Relaxed structures: I4/mcm FeSn2(100) on P63mc ZnO(10-10)

1 cell of FeSn2(100) on 2 of ZnO(10-10), with [001] along [0001]; the film is strained by −1.4% and −1.8% in the plane and +1.8% along its normal. The learned potential PET-MAD placed the film on the substrate, for up to three pairs of terminations. DFT then relaxed up to 6 Å on each side of the interface, with the rest of the substrate held and the rest of the film rigid, and the same atoms of each slab alone.

The interface (8 Fe, 32 O, 16 Sn and 32 Zn atoms), relaxed in r2SCAN+rVV10:
88
Lattice="0 5.2019 0 -6.4641 0 0 0 0 48" pbc="T T F"
O -4.851 3.217 6.724
O -1.619 3.217 6.724
Zn -4.855 5.027 7.048
Zn -1.623 5.027 7.048
Zn -3.235 2.608 7.526
Zn -0.003 2.608 7.526
O -3.239 0.644 7.653
O -0.007 0.644 7.653
O -3.233 3.235 9.482
O -0.001 3.235 9.482
Zn -3.233 5.194 9.555
Zn -0.002 5.194 9.555
O -4.849 0.644 10.432
O -1.617 0.644 10.432
Zn -4.849 2.624 10.4
Zn -1.617 2.624 10.4
Zn -4.848 0.002 12.286
Zn -1.616 0.002 12.286
O -4.848 3.228 12.286
O -1.616 3.228 12.286
O -3.232 0.627 13.219
O 0 0.627 13.219
Zn -3.232 2.603 13.219
Zn 0 2.603 13.219
Zn -3.232 0.002 15.085
Zn 0 0.002 15.085
O -3.232 3.228 15.085
O 0 3.228 15.085
O -4.848 0.627 16.018
O -1.616 0.627 16.018
Zn -4.848 2.603 16.018
Zn -1.616 2.603 16.018
Zn -4.848 0.002 17.884
Zn -1.616 0.002 17.884
O -4.848 3.228 17.884
O -1.616 3.228 17.884
O -3.232 0.627 18.817
O 0 0.627 18.817
Zn -3.232 2.603 18.817
Zn 0 2.603 18.817
Zn -3.232 0.002 20.683
Zn 0 0.002 20.683
O -3.232 3.228 20.683
O 0 3.228 20.683
O -4.848 0.627 21.616
O -1.616 0.627 21.616
Zn -4.848 2.603 21.616
Zn -1.616 2.603 21.616
O -1.624 3.264 23.439
Zn -4.877 0.018 23.497
Zn -1.623 0.03 23.501
O -4.864 3.245 23.47
Zn -3.224 2.619 24.347
O -3.256 0.649 24.437
Zn -0.032 2.612 24.36
O -0.011 0.643 24.477
O -3.17 3.286 26.182
O -0.083 3.283 26.187
Zn -3.215 0.07 26.317
Zn -0.088 0.066 26.387
Zn -4.873 2.826 26.997
O -1.671 0.698 27.317
Zn -1.655 2.681 27.305
O -4.87 0.475 27.416
Fe -4.607 4.322 28.986
Fe -4.608 1.669 29.052
Sn -2.314 0.386 29.652
Sn -0.415 3.026 29.709
Sn -5.718 0.395 31.047
Sn -3.523 3.001 31.032
Fe -1.367 1.704 32.089
Fe -1.365 4.294 32.101
Sn -3.566 0.396 33.121
Sn -5.623 3 33.137
Sn -0.332 0.397 34.331
Sn -2.416 2.998 34.331
Fe -4.606 1.697 35.406
Fe -4.606 4.298 35.406
Sn -2.416 0.397 36.48
Sn -0.332 2.998 36.48
Sn -5.648 0.397 37.666
Sn -3.564 2.998 37.666
Fe -1.374 1.697 38.74
Fe -1.374 4.298 38.74
Sn -3.564 0.397 39.815
Sn -5.648 2.998 39.815
Sn -0.332 0.397 41.001
Sn -2.416 2.998 41.001

The strained slab of I4/mcm FeSn2(100) alone (8 Fe and 16 Sn atoms), relaxed in r2SCAN+rVV10:
24
Lattice="0 5.2019 0 -6.4641 0 0 0 0 25.6" pbc="T T F"
Fe -5.105 1.581 6.978
Fe -5.105 4.226 6.978
Sn -2.82 0.303 7.575
Sn -0.956 2.904 7.564
Sn -6.246 0.303 8.993
Sn -3.983 2.904 8.972
Fe -1.883 1.606 10.008
Fe -1.883 4.202 10.008
Sn -4.091 0.303 11.072
Sn -6.131 2.904 11.06
Sn -0.839 0.303 12.263
Sn -2.923 2.904 12.263
Fe -5.113 1.603 13.337
Fe -5.113 4.204 13.337
Sn -2.923 0.303 14.412
Sn -0.839 2.904 14.412
Sn -6.155 0.303 15.597
Sn -4.071 2.904 15.597
Fe -1.881 1.603 16.672
Fe -1.881 4.204 16.672
Sn -4.071 0.303 17.747
Sn -6.155 2.904 17.747
Sn -0.839 0.303 18.932
Sn -2.923 2.904 18.932

The interface (8 Fe, 32 O, 16 Sn and 32 Zn atoms), relaxed in r2SCAN+rVV10:
88
Lattice="0 5.2019 0 -6.4641 0 0 0 0 48" pbc="T T F"
O -4.851 3.217 6.688
O -1.619 3.217 6.688
Zn -4.855 5.027 7.011
Zn -1.623 5.027 7.011
Zn -3.235 2.608 7.489
Zn -0.003 2.608 7.489
O -3.239 0.644 7.616
O -0.007 0.644 7.616
O -3.233 3.235 9.446
O -0.001 3.235 9.446
Zn -3.233 5.194 9.519
Zn -0.002 5.194 9.519
O -4.849 0.644 10.395
O -1.617 0.644 10.395
Zn -4.849 2.624 10.363
Zn -1.617 2.624 10.363
Zn -4.848 0.002 12.249
Zn -1.616 0.002 12.249
O -4.848 3.228 12.249
O -1.616 3.228 12.249
O -3.232 0.627 13.182
O 0 0.627 13.182
Zn -3.232 2.603 13.182
Zn 0 2.603 13.182
Zn -3.232 0.002 15.048
Zn 0 0.002 15.048
O -3.232 3.228 15.048
O 0 3.228 15.048
O -4.848 0.627 15.981
O -1.616 0.627 15.981
Zn -4.848 2.603 15.981
Zn -1.616 2.603 15.981
Zn -4.848 0.002 17.847
Zn -1.616 0.002 17.847
O -4.848 3.228 17.847
O -1.616 3.228 17.847
O -3.232 0.627 18.78
O 0 0.627 18.78
Zn -3.232 2.603 18.78
Zn 0 2.603 18.78
Zn -3.232 0.002 20.646
Zn 0 0.002 20.646
O -3.232 3.228 20.646
O 0 3.228 20.646
O -4.848 0.627 21.579
O -1.616 0.627 21.579
Zn -4.848 2.603 21.579
Zn -1.616 2.603 21.579
Zn -4.881 0.012 23.442
Zn -1.604 0.003 23.444
O -4.818 3.243 23.429
O -1.6 3.23 23.448
O -3.238 0.644 24.32
O -0.016 0.637 24.407
Zn -6.428 2.607 24.353
Zn -3.221 2.612 24.375
Zn -3.345 0.017 26.157
O -6.335 3.281 26.188
Zn -6.444 0.056 26.318
O -3.187 3.256 26.262
O -1.719 0.693 27.144
Zn -1.521 2.702 27.079
O -4.839 0.681 27.163
Zn -4.752 2.597 27.279
Sn -2.486 0.539 29.123
Sn -0.147 3.232 29.305
Fe -4.46 1.938 30.314
Fe -4.467 4.454 30.34
Sn -0.229 0.617 31.101
Sn -2.303 3.185 31.303
Sn -3.461 0.598 32.516
Sn -5.527 3.204 32.541
Fe -1.252 1.9 33.567
Fe -1.249 4.515 33.552
Sn -5.523 0.607 34.63
Sn -3.439 3.208 34.63
Sn -2.291 0.607 35.815
Sn -0.207 3.208 35.815
Fe -4.481 1.908 36.89
Fe -4.481 4.508 36.89
Sn -0.207 0.607 37.965
Sn -2.291 3.208 37.965
Sn -3.439 0.607 39.15
Sn -5.523 3.208 39.15
Fe -1.249 1.908 40.225
Fe -1.249 4.508 40.225
Sn -5.523 0.607 41.3
Sn -3.439 3.208 41.3

The strained slab of I4/mcm FeSn2(100) alone (8 Fe and 16 Sn atoms), relaxed in r2SCAN+rVV10:
24
Lattice="0 5.2019 0 -6.4641 0 0 0 0 25.6" pbc="T T F"
Sn -2.592 0.658 6.666
Sn -6.376 3.264 6.667
Fe -4.485 1.957 8.024
Fe -4.485 4.563 8.025
Sn -0.272 0.659 8.681
Sn -2.236 3.26 8.678
Sn -3.41 0.659 10.099
Sn -5.561 3.26 10.097
Fe -1.253 1.959 11.133
Fe -1.254 4.559 11.133
Sn -5.528 0.658 12.207
Sn -3.444 3.259 12.207
Sn -2.296 0.658 13.393
Sn -0.212 3.259 13.393
Fe -4.486 1.958 14.467
Fe -4.486 4.559 14.467
Sn -0.212 0.658 15.542
Sn -2.296 3.259 15.542
Sn -3.444 0.658 16.727
Sn -5.528 3.259 16.727
Fe -1.254 1.958 17.802
Fe -1.254 4.559 17.802
Sn -5.528 0.658 18.877
Sn -3.444 3.259 18.877

The interface (8 Fe, 32 O, 16 Sn and 32 Zn atoms), relaxed in r2SCAN+rVV10:
88
Lattice="0 5.2019 0 -6.4641 0 0 0 0 48" pbc="T T F"
O -4.851 3.217 6.541
O -1.619 3.217 6.541
Zn -4.855 5.027 6.865
Zn -1.623 5.027 6.865
Zn -3.235 2.608 7.343
Zn -0.003 2.608 7.343
O -3.239 0.644 7.47
O -0.007 0.644 7.47
O -3.233 3.235 9.299
O -0.001 3.235 9.299
Zn -3.233 5.194 9.372
Zn -0.002 5.194 9.372
O -4.849 0.644 10.248
O -1.617 0.644 10.248
Zn -4.849 2.624 10.217
Zn -1.617 2.624 10.217
Zn -4.848 0.002 12.103
Zn -1.616 0.002 12.103
O -4.848 3.228 12.103
O -1.616 3.228 12.103
O -3.232 0.627 13.036
O 0 0.627 13.036
Zn -3.232 2.603 13.036
Zn 0 2.603 13.036
Zn -3.232 0.002 14.902
Zn 0 0.002 14.902
O -3.232 3.228 14.902
O 0 3.228 14.902
O -4.848 0.627 15.835
O -1.616 0.627 15.835
Zn -4.848 2.603 15.835
Zn -1.616 2.603 15.835
Zn -4.848 0.002 17.701
Zn -1.616 0.002 17.701
O -4.848 3.228 17.701
O -1.616 3.228 17.701
O -3.232 0.627 18.634
O 0 0.627 18.634
Zn -3.232 2.603 18.634
Zn 0 2.603 18.634
Zn -3.232 0.002 20.5
Zn 0 0.002 20.5
O -3.232 3.228 20.5
O 0 3.228 20.5
O -4.848 0.627 21.433
O -1.616 0.627 21.433
Zn -4.848 2.603 21.433
Zn -1.616 2.603 21.433
Zn -4.831 0.005 23.297
Zn -1.603 0.011 23.304
O -4.814 3.235 23.286
O -1.622 3.236 23.293
O -6.442 0.633 24.219
O -3.225 0.634 24.236
Zn -6.446 2.599 24.159
Zn -3.223 2.605 24.241
O -6.433 3.263 25.994
Zn -3.163 0.018 26.108
Zn -0.004 0.029 26.113
O -3.219 3.235 26.137
Zn -1.562 2.548 26.91
O -4.811 0.658 27.044
O -1.592 0.653 26.989
Zn -4.862 2.668 27.028
Sn -4.39 0.327 29.148
Sn -0.04 3.013 29.265
Sn -1.224 0.381 30.236
Sn -3.45 2.939 30.206
Fe -5.599 1.679 31.489
Fe -5.605 4.26 31.519
Sn -3.386 0.361 32.44
Sn -1.357 2.967 32.456
Sn -0.175 0.367 33.65
Sn -4.553 2.961 33.677
Fe -2.368 1.663 34.725
Fe -2.368 4.264 34.725
Sn -4.558 0.362 35.8
Sn -0.178 2.963 35.8
Sn -1.326 0.362 36.985
Sn -3.41 2.963 36.985
Fe -5.6 1.663 38.06
Fe -5.6 4.264 38.06
Sn -3.41 0.362 39.135
Sn -1.326 2.963 39.135
Sn -0.178 0.362 40.32
Sn -4.558 2.963 40.32
Fe -2.368 1.663 41.395
Fe -2.368 4.264 41.395

The strained slab of I4/mcm FeSn2(100) alone (8 Fe and 16 Sn atoms), relaxed in r2SCAN+rVV10:
24
Lattice="0 5.2019 0 -6.4641 0 0 0 0 25.6" pbc="T T F"
Sn -4.574 0.351 6.636
Sn -6.4 2.953 6.636
Sn -1.145 0.352 7.787
Sn -3.364 2.952 7.785
Fe -5.486 1.653 9.035
Fe -5.486 4.252 9.036
Sn -3.263 0.351 9.955
Sn -1.244 2.953 9.957
Sn -0.069 0.352 11.202
Sn -4.437 2.952 11.203
Fe -2.254 1.652 12.263
Fe -2.254 4.253 12.263
Sn -4.445 0.352 13.337
Sn -0.064 2.953 13.337
Sn -1.213 0.352 14.523
Sn -3.296 2.953 14.523
Fe -5.486 1.652 15.597
Fe -5.486 4.253 15.597
Sn -3.296 0.352 16.672
Sn -1.213 2.953 16.672
Sn -0.064 0.352 17.857
Sn -4.445 2.953 17.857
Fe -2.254 1.652 18.932
Fe -2.254 4.253 18.932
